Relaxed structures: P6/mmm ThNi2(0001) on Pm-3m ZrRu(111)

4 cells of ThNi2(0001) on 3 of ZrRu(111), with [2-1-10] along [1-21]; the film is strained by −2.0% and −2.0% in the plane and +2.6% along its normal. The learned potential PET-MAD placed the film on the substrate, for up to three pairs of terminations. DFT then relaxed up to 6 Å on each side of the interface, with the rest of the substrate held and the rest of the film rigid, and the same atoms of each slab alone.

The interface (32 Ni, 21 Ru, 16 Th and 21 Zr atoms), relaxed in r2SCAN+rVV10:
90
Lattice="0 7.9709 0 -6.903 -3.9854 0 0 0 40.32" pbc="T T F"
Zr -4.601 2.656 6.883
Zr 0.001 2.656 6.883
Zr -2.3 6.641 6.883
Ru -2.303 1.324 7.829
Ru -4.604 5.309 7.829
Ru -0.002 5.309 7.829
Zr -4.603 -0.002 8.576
Zr -2.302 3.983 8.576
Zr -0.001 7.969 8.576
Ru -4.604 2.654 9.551
Ru -0.002 2.654 9.551
Ru -2.303 6.64 9.551
Zr -4.603 -2.658 10.506
Zr -2.302 1.328 10.506
Zr -0.001 5.313 10.506
Ru -4.603 -0.002 11.451
Ru -2.302 3.984 11.451
Ru -0.001 7.969 11.451
Zr -2.301 -1.329 12.403
Zr -4.602 2.657 12.403
Zr 0 2.657 12.403
Ru -4.602 -2.657 13.342
Ru -2.301 1.328 13.342
Ru 0 5.314 13.342
Zr -4.6 0.001 14.296
Zr -6.902 3.985 14.319
Zr -2.3 3.984 14.297
Ru -6.896 -1.334 15.192
Ru -4.595 2.654 15.195
Ru -2.292 6.641 15.191
Zr -6.898 1.308 16.17
Zr -2.315 1.338 16.17
Zr -4.58 5.322 16.169
Ru -4.592 -0.003 17.023
Ru -6.896 3.984 17.005
Ru -2.292 3.982 17.023
Zr -6.888 -1.375 18.169
Zr -4.628 2.675 18.169
Zr -2.252 6.657 18.171
Ru -6.887 1.135 18.729
Ru -2.432 1.41 18.722
Ru -4.426 5.402 18.727
Ni -4.588 0.018 19.676
Ni -2.309 3.98 19.677
Ni -5.744 -1.898 20.677
Ni -2.383 -0.014 20.687
Ni -5.684 1.942 20.686
Ni -1.172 2.091 20.685
Ni -4.523 3.964 20.687
Ni -1.217 5.938 20.677
Th -3.495 -2.001 22.192
Th -3.424 1.991 22.21
Th -0.003 4.047 22.196
Th -0.012 0.019 22.293
Ni -5.745 -1.966 24.197
Ni -4.596 0.015 24.196
Ni -2.313 0.009 24.183
Ni -5.737 1.991 24.194
Ni -1.15 2.024 24.185
Ni -4.579 3.999 24.192
Ni -2.297 3.998 24.196
Ni -1.155 5.983 24.197
Th -6.892 -3.974 26.104
Th -3.441 -1.982 26.104
Th -6.892 0.011 26.104
Th -3.441 2.004 26.104
Ni -5.742 -1.982 28.032
Ni -4.591 0.011 28.032
Ni -2.29 0.011 28.032
Ni -5.742 2.004 28.032
Ni -1.14 2.004 28.032
Ni -4.591 3.997 28.032
Ni -2.29 3.997 28.032
Ni -1.14 5.989 28.032
Th -6.898 -3.973 29.887
Th -3.446 -1.981 29.887
Th -6.898 0.012 29.887
Th -3.446 2.005 29.887
Ni -5.734 -1.978 31.936
Ni -4.583 0.013 31.94
Ni -2.282 0.014 31.936
Ni -5.734 2.007 31.936
Ni -1.131 2.006 31.94
Ni -4.583 3.999 31.94
Ni -2.282 4 31.936
Ni -1.131 5.992 31.94
Th -6.887 -3.97 33.538
Th -3.435 -1.977 33.538
Th -6.887 0.015 33.538
Th -3.435 2.008 33.538

The strained slab of P6/mmm ThNi2(0001) alone (32 Ni and 16 Th atoms), relaxed in r2SCAN+rVV10:
48
Lattice="0 7.9709 0 -6.903 -3.9854 0 0 0 26.88" pbc="T T F"
Ni -5.75 -1.98 6.891
Ni -4.596 0.017 6.893
Ni -2.297 0.013 6.89
Ni -5.749 2.006 6.891
Ni -1.145 2.011 6.892
Ni -4.596 4.003 6.892
Ni -2.298 3.999 6.891
Ni -1.145 5.995 6.892
Th -6.896 -3.967 8.625
Th -3.445 -1.974 8.625
Th -6.896 0.018 8.625
Th -3.445 2.011 8.625
Ni -5.746 -1.979 10.673
Ni -4.588 0.027 10.674
Ni -2.295 0.015 10.673
Ni -5.746 2.007 10.673
Ni -1.137 2.02 10.673
Ni -4.587 4.012 10.673
Ni -2.294 4 10.673
Ni -1.136 6.006 10.674
Th -6.895 -3.962 12.54
Th -3.444 -1.969 12.54
Th -6.895 0.024 12.54
Th -3.444 2.017 12.54
Ni -5.745 -1.969 14.468
Ni -4.594 0.024 14.468
Ni -2.293 0.024 14.468
Ni -5.745 2.017 14.468
Ni -1.143 2.017 14.468
Ni -4.594 4.009 14.468
Ni -2.293 4.009 14.468
Ni -1.143 6.002 14.468
Th -6.901 -3.961 16.324
Th -3.45 -1.968 16.324
Th -6.901 0.025 16.324
Th -3.45 2.017 16.324
Ni -5.737 -1.966 18.372
Ni -4.586 0.026 18.377
Ni -2.285 0.027 18.372
Ni -5.737 2.02 18.372
Ni -1.134 2.019 18.377
Ni -4.586 4.012 18.377
Ni -2.285 4.013 18.372
Ni -1.134 6.004 18.377
Th -6.89 -3.957 19.974
Th -3.439 -1.965 19.974
Th -6.89 0.028 19.974
Th -3.439 2.021 19.974

The interface (32 Ni, 21 Ru, 16 Th and 21 Zr atoms), relaxed in r2SCAN+rVV10:
90
Lattice="0 7.9709 0 -6.903 -3.9854 0 0 0 40.32" pbc="T T F"
Zr -4.601 2.656 6.605
Zr 0.001 2.656 6.605
Zr -2.3 6.641 6.605
Ru -2.303 1.324 7.55
Ru -4.604 5.309 7.55
Ru -0.002 5.309 7.55
Zr -4.603 -0.002 8.298
Zr -2.302 3.983 8.298
Zr -0.001 7.969 8.298
Ru -4.604 2.654 9.272
Ru -0.002 2.654 9.272
Ru -2.303 6.64 9.272
Zr -4.603 -2.658 10.227
Zr -2.302 1.328 10.227
Zr -0.001 5.313 10.227
Ru -4.603 -0.002 11.172
Ru -2.302 3.984 11.172
Ru -0.001 7.969 11.172
Zr -2.301 -1.329 12.124
Zr -4.602 2.657 12.124
Zr 0 2.657 12.124
Ru -4.602 -2.657 13.063
Ru -2.301 1.328 13.063
Ru 0 5.314 13.063
Zr -4.598 -0.001 14
Zr -6.9 3.982 14.001
Zr -2.295 3.981 14
Ru -6.893 -1.334 14.945
Ru -4.592 2.654 14.938
Ru -2.294 6.635 14.938
Zr -6.895 1.33 15.872
Zr -2.299 1.321 15.872
Zr -4.593 5.309 15.864
Ru -4.555 0.021 16.784
Ru -6.897 3.935 16.783
Ru -2.326 3.999 16.775
Zr -6.897 -1.332 17.712
Zr -4.595 2.656 17.758
Zr -2.295 6.636 17.758
Ru -4.655 -2.625 18.555
Ru -6.878 1.24 18.589
Ru -2.214 1.351 18.589
Th -3.733 0.532 20.387
Th -3.217 4.511 20.395
Th -0.029 6.939 20.393
Th -6.902 -1.339 20.706
Ni -4.609 2.666 22.296
Ni -2.314 6.634 22.296
Ni -4.598 -1.32 22.445
Ni -5.784 0.697 22.445
Ni -1.202 0.667 22.447
Ni -2.337 2.658 22.439
Ni -5.763 4.638 22.448
Ni -1.173 4.667 22.439
Th -3.482 0.664 24.31
Th -3.477 4.66 24.311
Th -0.018 6.662 24.311
Th -0.028 2.669 24.378
Ni -5.776 -3.311 26.268
Ni -4.626 -1.319 26.268
Ni -2.325 -1.319 26.268
Ni -5.776 0.674 26.268
Ni -1.174 0.674 26.268
Ni -4.626 2.667 26.268
Ni -2.325 2.667 26.268
Ni -1.174 4.66 26.268
Th -3.475 0.674 28.196
Th -0.024 2.667 28.196
Th -3.475 4.66 28.196
Th -0.024 6.652 28.196
Ni -5.776 -3.314 30.06
Ni -4.626 -1.323 30.062
Ni -2.324 -1.322 30.06
Ni -5.776 0.671 30.06
Ni -1.175 0.67 30.062
Ni -4.626 2.663 30.062
Ni -2.324 2.664 30.06
Ni -1.175 4.656 30.062
Th -3.468 0.676 32.07
Th -0.017 2.669 32.07
Th -3.468 4.661 32.07
Th -0.017 6.654 32.07
Ni -5.77 -3.315 33.827
Ni -4.62 -1.322 33.828
Ni -2.319 -1.322 33.827
Ni -5.77 0.67 33.827
Ni -1.169 0.671 33.828
Ni -4.62 2.663 33.828
Ni -2.319 2.663 33.827
Ni -1.169 4.656 33.828

The strained slab of P6/mmm ThNi2(0001) alone (32 Ni and 16 Th atoms), relaxed in r2SCAN+rVV10:
48
Lattice="0 7.9709 0 -6.903 -3.9854 0 0 0 26.88" pbc="T T F"
Th -3.457 0.663 6.862
Th -0.006 2.656 6.862
Th -3.457 4.648 6.862
Th -0.006 6.641 6.862
Ni -5.757 -3.321 8.466
Ni -4.61 -1.333 8.467
Ni -2.306 -1.328 8.466
Ni -5.757 0.665 8.466
Ni -1.158 0.66 8.467
Ni -4.61 2.652 8.467
Ni -2.306 2.657 8.466
Ni -1.158 4.645 8.467
Th -3.46 0.662 10.486
Th -0.009 2.654 10.486
Th -3.46 4.647 10.486
Th -0.009 6.64 10.486
Ni -5.76 -3.324 12.415
Ni -4.609 -1.332 12.415
Ni -2.308 -1.331 12.415
Ni -5.76 0.661 12.415
Ni -1.157 0.661 12.415
Ni -4.609 2.654 12.415
Ni -2.308 2.654 12.415
Ni -1.157 4.647 12.415
Th -3.458 0.661 14.342
Th -0.007 2.654 14.342
Th -3.458 4.647 14.342
Th -0.007 6.639 14.342
Ni -4.609 -1.336 16.208
Ni -5.759 0.658 16.207
Ni -1.158 0.657 16.208
Ni -4.609 2.65 16.208
Ni -2.308 2.651 16.207
Ni -5.759 4.644 16.207
Ni -1.158 4.643 16.208
Ni -2.308 6.636 16.207
Th -3.451 0.663 18.217
Th 0 2.656 18.217
Th -3.451 4.648 18.217
Th 0 6.641 18.217
Ni -4.603 -1.335 19.975
Ni -5.753 0.657 19.973
Ni -1.152 0.658 19.975
Ni -4.603 2.65 19.975
Ni -2.302 2.65 19.973
Ni -5.753 4.643 19.973
Ni -1.152 4.643 19.975
Ni -2.302 6.636 19.973

The interface (32 Ni, 21 Ru, 16 Th and 21 Zr atoms), relaxed in r2SCAN+rVV10:
90
Lattice="0 7.9709 0 -6.903 -3.9854 0 0 0 40.32" pbc="T T F"
Ru -2.303 1.32 6.898
Ru -4.604 5.306 6.898
Ru -0.002 5.306 6.898
Zr -4.601 -0.007 7.462
Zr -6.902 3.979 7.462
Zr -2.3 3.979 7.462
Ru -4.603 2.655 8.484
Ru -0.001 2.655 8.484
Ru -2.302 6.64 8.484
Zr -2.3 1.326 9.359
Zr -4.601 5.312 9.359
Zr 0.001 5.312 9.359
Ru -4.603 -0.002 10.296
Ru -2.302 3.983 10.296
Ru -0.001 7.969 10.296
Zr -6.902 -1.329 11.23
Zr -2.3 -1.329 11.23
Zr -4.601 2.657 11.23
Ru -4.602 -2.657 12.192
Ru -2.301 1.328 12.192
Ru 0 5.314 12.192
Zr -4.602 0 13.131
Zr 0 0 13.131
Zr -2.301 3.985 13.131
Ru -6.899 -1.326 14.055
Ru -2.301 -1.327 14.057
Ru -4.601 2.656 14.056
Zr -6.902 1.331 15.004
Zr -2.296 1.332 15.004
Zr -4.6 5.31 15.004
Ru -4.59 -0.002 15.918
Ru -6.893 3.985 15.905
Ru -2.292 3.983 15.905
Zr -6.884 -1.326 16.944
Zr -2.305 -1.323 16.935
Zr -4.592 2.648 16.947
Ru -6.899 1.328 17.701
Ru -2.277 1.332 17.712
Ru -4.589 5.296 17.714
Zr -4.589 0 18.721
Zr -0.001 -0.001 18.686
Zr -2.283 3.993 18.687
Ni -5.779 -2.023 20.057
Ni -2.263 0.043 20.098
Ni -5.766 2.046 20.074
Ni -3.444 2.074 20.057
Ni -0.025 3.989 20.087
Ni -3.426 5.966 20.076
Ni -6.891 3.965 21.141
Ni -2.271 4.013 21.141
Th -4.602 0.075 22.116
Th -1.146 2.006 22.218
Th -4.586 4.086 22.22
Th -1.157 6.011 22.261
Ni -6.885 -3.929 24.05
Ni -2.292 4.029 24.06
Ni -5.726 -1.901 24.171
Ni -3.45 -1.921 24.185
Ni -6.876 0.053 24.181
Ni -2.304 0.064 24.189
Ni -5.733 2.036 24.183
Ni -3.467 2.02 24.17
Th -4.59 0.056 26.066
Th -1.138 2.049 26.066
Th -4.59 4.041 26.066
Th -1.138 6.034 26.066
Ni -6.891 -3.929 27.994
Ni -5.74 -1.937 27.994
Ni -3.439 -1.937 27.994
Ni -6.891 0.056 27.994
Ni -2.289 0.056 27.994
Ni -5.74 2.049 27.994
Ni -3.439 2.049 27.994
Ni -2.289 4.041 27.994
Th -4.596 0.057 29.85
Th -1.144 2.05 29.85
Th -4.596 4.042 29.85
Th -1.144 6.035 29.85
Ni -6.883 -3.926 31.898
Ni -5.732 -1.934 31.903
Ni -3.431 -1.933 31.898
Ni -6.883 0.059 31.898
Ni -2.28 0.058 31.903
Ni -5.732 2.051 31.903
Ni -3.431 2.052 31.898
Ni -2.28 4.044 31.903
Th -4.585 0.06 33.501
Th -1.133 2.053 33.501
Th -4.585 4.046 33.501
Th -1.133 6.038 33.501
